Relaxed structures from a DFT study of interstitial B in HfO2 (P21/c)

They can include metastable forms and reference structures, such as a clean host or a free molecule. Learned potentials proposed many of the starting structures, and made any amorphous part.

A periodic cell (BHf48O96, charge +3), relaxed in r2SCAN:
145
Lattice="-4.2421 10.3633 -5.2226 4.2421 10.3633 5.2226 11.0983 -5.1817 -5.2226" pbc="T T T"
Hf 7.76 7.597 -8.973
O 6.151 6.493 -8.02
O 6.617 3.956 -7.729
O 6.667 9.123 -7.734
O 8.477 1.72 -7.02
O 3.397 6.891 -7.018
O 8.502 6.896 -7.021
Hf 5.068 8.037 -6.756
Hf -0.023 7.971 -6.738
Hf 7.199 5.521 -6.521
Hf 7.304 0.213 -6.299
Hf 2.237 5.382 -6.312
Hf 2.161 10.541 -6.263
Hf 7.313 10.572 -6.31
O 9.039 9.506 -6.055
O 9.028 -0.849 -6.032
O 4.075 4.323 -6.003
O -1.207 9.468 -6
O 3.901 9.5 -6.019
O 8.812 4.207 -5.778
O 10.857 -3.845 -5.352
O 5.806 6.524 -5.366
O 10.847 1.337 -5.328
O 5.704 1.39 -5.307
O 0.673 6.51 -5.333
O 10.838 6.514 -5.336
O 0.614 11.702 -5.312
O 5.72 11.71 -5.337
O 10.848 11.684 -5.328
O 1.107 9.029 -5.091
O 6.22 9.033 -5.112
O 6.536 3.917 -4.968
B 7.886 4.291 -4.575
O 8.027 0.862 -4.395
O 2.955 6.027 -4.387
O -2.184 11.246 -4.414
O 2.925 11.217 -4.393
O 8.023 11.185 -4.393
O 7.994 5.753 -4.321
Hf 9.766 10.138 -4.152
Hf 9.755 15.322 -4.18
Hf 9.764 -0.209 -4.136
Hf 4.63 4.961 -4.085
Hf 10.063 5.073 -4.085
Hf 4.647 10.141 -4.125
Hf -0.469 10.162 -4.121
Hf 12.009 2.344 -3.697
Hf 1.766 7.566 -3.689
Hf 6.855 7.574 -3.679
Hf 12.047 7.623 -3.683
Hf 6.845 12.727 -3.719
Hf 11.99 12.734 -3.7
Hf 1.772 12.751 -3.698
Hf 6.759 2.206 -3.6
O 8.481 3.545 -3.515
O 8.634 8.526 -3.499
O 8.585 13.787 -3.468
O 8.578 -1.704 -3.414
O 3.498 3.43 -3.426
O 3.491 8.624 -3.419
O -1.616 13.821 -3.424
O 3.509 13.814 -3.428
O -1.705 8.74 -3.302
O 5.247 1.181 -2.677
O 10.385 1.287 -2.728
O 5.306 6.42 -2.726
O 0.161 6.476 -2.711
O 10.47 6.479 -2.694
O 0.195 11.63 -2.712
O 5.292 11.595 -2.718
O 10.414 11.623 -2.728
O 5.317 16.779 -2.71
O 5.789 -1.287 -2.484
O 5.776 3.879 -2.478
O 10.877 3.938 -2.514
O 0.699 3.95 -2.513
O 0.668 9.108 -2.494
O 5.818 9.066 -2.517
O 10.895 9.126 -2.503
O 0.693 14.302 -2.499
O 5.833 14.279 -2.5
O 2.485 1.72 -1.801
O 7.617 1.697 -1.797
O 12.707 1.736 -1.793
O 2.493 6.914 -1.791
O 7.614 6.903 -1.81
O 12.741 6.943 -1.783
O 2.503 12.118 -1.788
O 7.585 12.088 -1.813
O 2.505 17.26 -1.817
Hf 9.282 13.101 -1.606
Hf -0.871 2.819 -1.521
Hf 4.188 2.805 -1.486
Hf 9.346 2.788 -1.49
Hf -0.897 7.957 -1.523
Hf 4.219 7.977 -1.513
Hf 9.328 7.991 -1.521
Hf -0.862 13.199 -1.541
Hf 4.238 13.184 -1.52
Hf 1.323 0.206 -1.093
Hf 1.326 5.402 -1.09
Hf 6.442 5.38 -1.081
Hf 11.573 5.427 -1.06
Hf 1.371 10.591 -1.123
Hf 6.405 10.565 -1.086
Hf 1.34 15.772 -1.086
O 3.041 4.322 -0.808
O 8.166 4.302 -0.835
O 13.275 4.328 -0.834
O 3.063 9.513 -0.827
O 8.155 9.508 -0.847
O 3.065 14.69 -0.802
O 4.864 6.51 -0.112
O 9.975 6.529 -0.111
O 4.85 11.703 -0.109
O 5.358 3.85 0.121
O 10.47 3.842 0.093
O 0.244 3.858 0.099
O 0.235 9.029 0.084
O 5.353 9.027 0.103
O 10.454 9.044 0.115
O 0.257 14.209 0.104
O 5.394 14.213 0.102
O 0.238 19.38 0.108
O 2.058 6.03 0.82
O 7.179 6.037 0.801
O 12.282 6.045 0.815
O 2.014 11.203 0.829
O 7.159 11.214 0.798
O 2.101 16.46 0.801
Hf 3.801 4.975 1.091
Hf 8.904 4.971 1.087
Hf 8.85 10.106 1.08
Hf 3.78 10.151 1.097
Hf 3.819 15.35 1.073
Hf 5.993 7.546 1.518
Hf 11.1 7.566 1.535
Hf 5.995 12.73 1.519
O 2.604 8.631 1.791
O 7.718 8.617 1.799
O 2.64 13.845 1.798
O 4.424 6.443 2.504
O 4.419 11.627 2.492
O 4.917 9.107 2.715
Hf 3.358 7.979 3.695

A periodic cell (BHf48O96, charge +1), relaxed in r2SCAN:
145
Lattice="-4.2421 10.3633 -5.2226 4.2421 10.3633 5.2226 11.0983 -5.1817 -5.2226" pbc="T T T"
Hf 7.722 7.572 -8.969
O 6.207 6.469 -7.894
O 6.641 3.938 -7.709
O 6.692 9.089 -7.72
B 9.418 5.3 -7.135
O 8.685 6.526 -7.083
O 8.471 1.79 -6.989
O 3.365 6.928 -7.015
Hf 5.063 2.776 -6.755
Hf -0.022 8.02 -6.717
Hf 5.056 8.042 -6.747
Hf 7.315 0.228 -6.313
Hf 2.196 5.4 -6.32
Hf 2.167 10.58 -6.301
Hf 7.317 10.575 -6.314
O 8.94 4.416 -6.151
Hf 7.023 5.392 -6.22
O 9.05 -0.839 -6.062
O 3.948 4.339 -6.043
O 9.003 9.407 -6.02
O -1.188 9.525 -6.025
O 3.925 9.54 -6.048
O 10.863 1.34 -5.365
O 10.822 6.514 -5.355
O 10.833 -3.846 -5.319
O 5.741 1.348 -5.327
O 0.618 6.514 -5.336
O 5.636 6.563 -5.288
O 0.635 11.709 -5.327
O 5.75 11.704 -5.349
O 10.843 11.687 -5.339
O 6.203 3.86 -5.081
O 1.145 9.033 -5.122
O 6.233 9.035 -5.109
O 8.008 6.068 -4.455
O 8.047 0.859 -4.406
O 2.908 6.012 -4.4
O 2.958 11.232 -4.416
O 8.061 11.219 -4.425
O -2.194 11.253 -4.429
Hf 9.77 -0.205 -4.152
Hf 4.596 4.954 -4.078
Hf 9.767 5.008 -4.086
Hf 9.774 10.134 -4.133
Hf 4.666 10.151 -4.132
Hf 9.768 15.319 -4.136
Hf -0.486 10.17 -4.026
Hf 6.867 2.363 -3.681
Hf 11.971 2.379 -3.718
Hf 1.774 7.575 -3.73
Hf 6.86 7.578 -3.663
Hf 12.004 7.556 -3.697
Hf 6.871 12.734 -3.715
Hf 11.993 12.717 -3.712
Hf 1.821 12.755 -3.73
O -1.539 8.43 -3.575
O 8.592 3.475 -3.47
O 3.527 8.607 -3.45
O 8.609 -1.722 -3.436
O 3.466 3.438 -3.408
O 8.591 8.644 -3.403
O -1.654 13.807 -3.367
O 3.525 13.835 -3.416
O 8.603 13.796 -3.438
O 5.293 1.252 -2.716
O 10.411 1.254 -2.74
O 0.197 6.437 -2.724
O 5.304 6.424 -2.698
O 10.405 6.436 -2.726
O 5.311 11.617 -2.727
O 10.414 11.605 -2.716
O 0.319 11.732 -2.743
O 5.305 16.806 -2.722
O 5.8 -1.253 -2.505
O 0.677 3.928 -2.503
O 5.781 3.912 -2.48
O 10.901 3.935 -2.507
O 0.813 9.068 -2.522
O 5.8 9.105 -2.485
O 10.916 9.103 -2.506
O 0.697 14.333 -2.495
O 5.829 14.292 -2.506
O 2.484 1.727 -1.798
O 7.609 1.74 -1.804
O 12.725 1.712 -1.816
O 2.517 6.888 -1.81
O 7.622 6.903 -1.795
O 12.715 6.915 -1.795
O 2.544 12.094 -1.785
O 7.605 12.081 -1.805
O 2.491 17.3 -1.773
Hf -0.832 7.962 -1.619
Hf -0.891 2.801 -1.533
Hf 4.217 2.788 -1.501
Hf 9.333 2.807 -1.529
Hf 4.218 7.98 -1.518
Hf 9.336 8.003 -1.513
Hf -0.782 13.229 -1.529
Hf 4.245 13.174 -1.52
Hf 1.339 0.202 -1.087
Hf 1.34 5.398 -1.099
Hf 6.436 5.393 -1.075
Hf 11.557 5.395 -1.075
Hf 1.337 10.583 -1.118
Hf 6.43 10.574 -1.076
Hf 1.354 15.784 -1.082
O 3.04 4.296 -0.785
O 8.169 4.321 -0.82
O 13.276 4.316 -0.804
O 3.043 9.49 -0.813
O 8.159 9.499 -0.802
O 3.07 14.697 -0.822
O 4.858 6.513 -0.099
O 9.992 6.527 -0.112
O 4.862 11.689 -0.104
O 0.249 3.833 0.105
O 10.477 3.849 0.103
O 5.358 3.861 0.125
O 0.14 9.044 0.078
O 5.354 9.025 0.119
O 10.479 9.041 0.108
O 0.258 14.2 0.098
O 5.372 14.202 0.107
O 0.244 19.384 0.125
O 2.053 6.043 0.812
O 7.181 6.048 0.821
O 12.294 6.042 0.828
O 2.031 11.201 0.807
O 7.177 11.23 0.814
O 2.017 16.322 0.853
Hf 3.78 4.975 1.093
Hf 8.915 4.981 1.089
Hf 3.776 10.141 1.089
Hf 8.896 10.145 1.094
Hf 3.796 15.322 1.08
Hf 6.005 7.561 1.53
Hf 11.109 7.564 1.524
Hf 5.987 12.723 1.528
O 2.587 8.639 1.796
O 7.725 8.643 1.812
O 2.633 13.78 1.778
O 4.425 6.451 2.499
O 4.415 11.612 2.504
O 4.907 9.104 2.723
Hf 3.347 7.981 3.694

A periodic cell (BHf48O96, charge -1), relaxed in r2SCAN:
145
Lattice="-4.2421 10.3633 -5.2226 4.2421 10.3633 5.2226 11.0983 -5.1817 -5.2226" pbc="T T T"
Hf 7.733 7.593 -8.895
O 6.146 6.437 -7.962
O 6.636 3.901 -7.731
O 6.621 9.177 -7.743
B 9.361 4.841 -7.104
O 8.512 1.701 -7.047
O 3.362 6.929 -7.014
O 8.272 7.254 -6.865
Hf 5.088 2.806 -6.743
Hf -0.039 8.023 -6.707
Hf 5.093 8.015 -6.746
Hf 7.264 5.428 -6.352
Hf 7.323 0.227 -6.319
Hf 2.194 5.401 -6.32
Hf 2.168 10.573 -6.283
Hf 7.314 10.601 -6.315
O 3.923 4.325 -6.057
O 9.1 9.635 -6.07
O 9.041 -0.865 -6.043
O 8.898 4.122 -5.99
O -1.215 9.516 -5.995
O 3.922 9.514 -6.04
O 10.769 6.478 -5.351
O 10.828 -3.852 -5.339
O 5.739 1.334 -5.334
O 10.898 1.316 -5.333
O 0.615 6.511 -5.341
O 5.688 6.572 -5.315
O 0.627 11.709 -5.315
O 5.739 11.709 -5.335
O 10.86 11.711 -5.331
O 6.207 3.847 -5.106
O 1.116 9.032 -5.118
O 6.254 9.055 -5.121
O 8.051 0.879 -4.417
O 2.935 6.008 -4.425
O 8.043 6.003 -4.427
O 2.948 11.219 -4.401
O 8.038 11.222 -4.393
O -2.185 11.312 -4.438
Hf 9.77 -0.2 -4.144
Hf 4.661 4.964 -4.137
Hf 9.783 4.965 -4.071
Hf 4.671 10.141 -4.138
Hf 9.771 10.156 -4.137
Hf 9.775 15.322 -4.133
Hf -0.548 10.155 -3.979
Hf 6.866 2.379 -3.696
Hf 11.993 2.371 -3.708
Hf 6.881 7.545 -3.725
Hf 11.989 7.549 -3.708
Hf 1.787 7.556 -3.743
Hf 1.773 12.736 -3.703
Hf 6.869 12.742 -3.696
Hf 11.99 12.704 -3.71
O -1.521 8.39 -3.571
O 3.548 8.586 -3.464
O 8.617 8.618 -3.458
O 8.589 -1.721 -3.439
O 3.491 3.448 -3.427
O 8.586 3.463 -3.409
O -1.618 13.817 -3.427
O 3.498 13.82 -3.425
O 8.589 13.808 -3.436
O 5.299 1.251 -2.721
O 10.408 1.292 -2.734
O 0.243 6.381 -2.734
O 5.322 6.423 -2.72
O 10.412 6.431 -2.719
O 5.302 11.612 -2.723
O 10.411 11.607 -2.718
O 0.242 11.692 -2.717
O 5.297 16.804 -2.722
O 5.787 -1.253 -2.496
O 0.686 3.899 -2.494
O 5.797 3.917 -2.49
O 10.903 3.938 -2.492
O 0.896 9.025 -2.542
O 5.818 9.101 -2.503
O 10.916 9.102 -2.499
O 0.683 14.312 -2.503
O 5.8 14.287 -2.5
O 2.508 1.721 -1.82
O 7.6 1.731 -1.789
O 12.709 1.771 -1.794
O 2.535 6.871 -1.81
O 7.628 6.905 -1.817
O 12.715 6.911 -1.799
O 2.509 12.075 -1.791
O 7.605 12.09 -1.795
O 2.486 17.28 -1.779
Hf -0.764 7.919 -1.614
Hf -0.888 2.794 -1.52
Hf 4.234 2.792 -1.514
Hf 9.323 2.805 -1.516
Hf 4.222 7.986 -1.532
Hf 9.339 7.996 -1.528
Hf -0.945 13.187 -1.514
Hf 4.214 13.156 -1.528
Hf 1.33 0.23 -1.081
Hf 1.36 5.371 -1.088
Hf 6.44 5.403 -1.09
Hf 11.555 5.4 -1.071
Hf 1.264 10.547 -1.123
Hf 6.436 10.575 -1.091
Hf 1.324 15.752 -1.093
O 3.065 4.296 -0.798
O 8.167 4.331 -0.811
O 13.279 4.327 -0.815
O 3.046 9.492 -0.824
O 8.163 9.494 -0.817
O 3.055 14.681 -0.829
O 4.873 6.52 -0.11
O 9.978 6.527 -0.115
O 4.867 11.691 -0.113
O 0.249 3.842 0.117
O 5.378 3.858 0.115
O 10.47 3.852 0.114
O 0.219 9.031 0.109
O 5.359 9.03 0.112
O 10.471 9.032 0.114
O 0.231 14.176 0.105
O 5.358 14.2 0.108
O 0.255 19.395 0.119
O 2.083 6.041 0.824
O 12.278 6.036 0.825
O 7.181 6.06 0.816
O 2.023 11.21 0.793
O 7.183 11.223 0.803
O 2.02 16.31 0.828
Hf 3.81 4.965 1.099
Hf 8.902 4.974 1.095
Hf 8.904 10.145 1.089
Hf 3.771 10.15 1.069
Hf 3.787 15.306 1.079
Hf 6.001 7.567 1.532
Hf 11.111 7.562 1.531
Hf 6.009 12.731 1.52
O 2.61 8.643 1.794
O 7.716 8.653 1.82
O 2.625 13.779 1.784
O 4.425 6.454 2.5
O 4.425 11.616 2.491
O 4.918 9.115 2.72
Hf 3.358 8 3.698
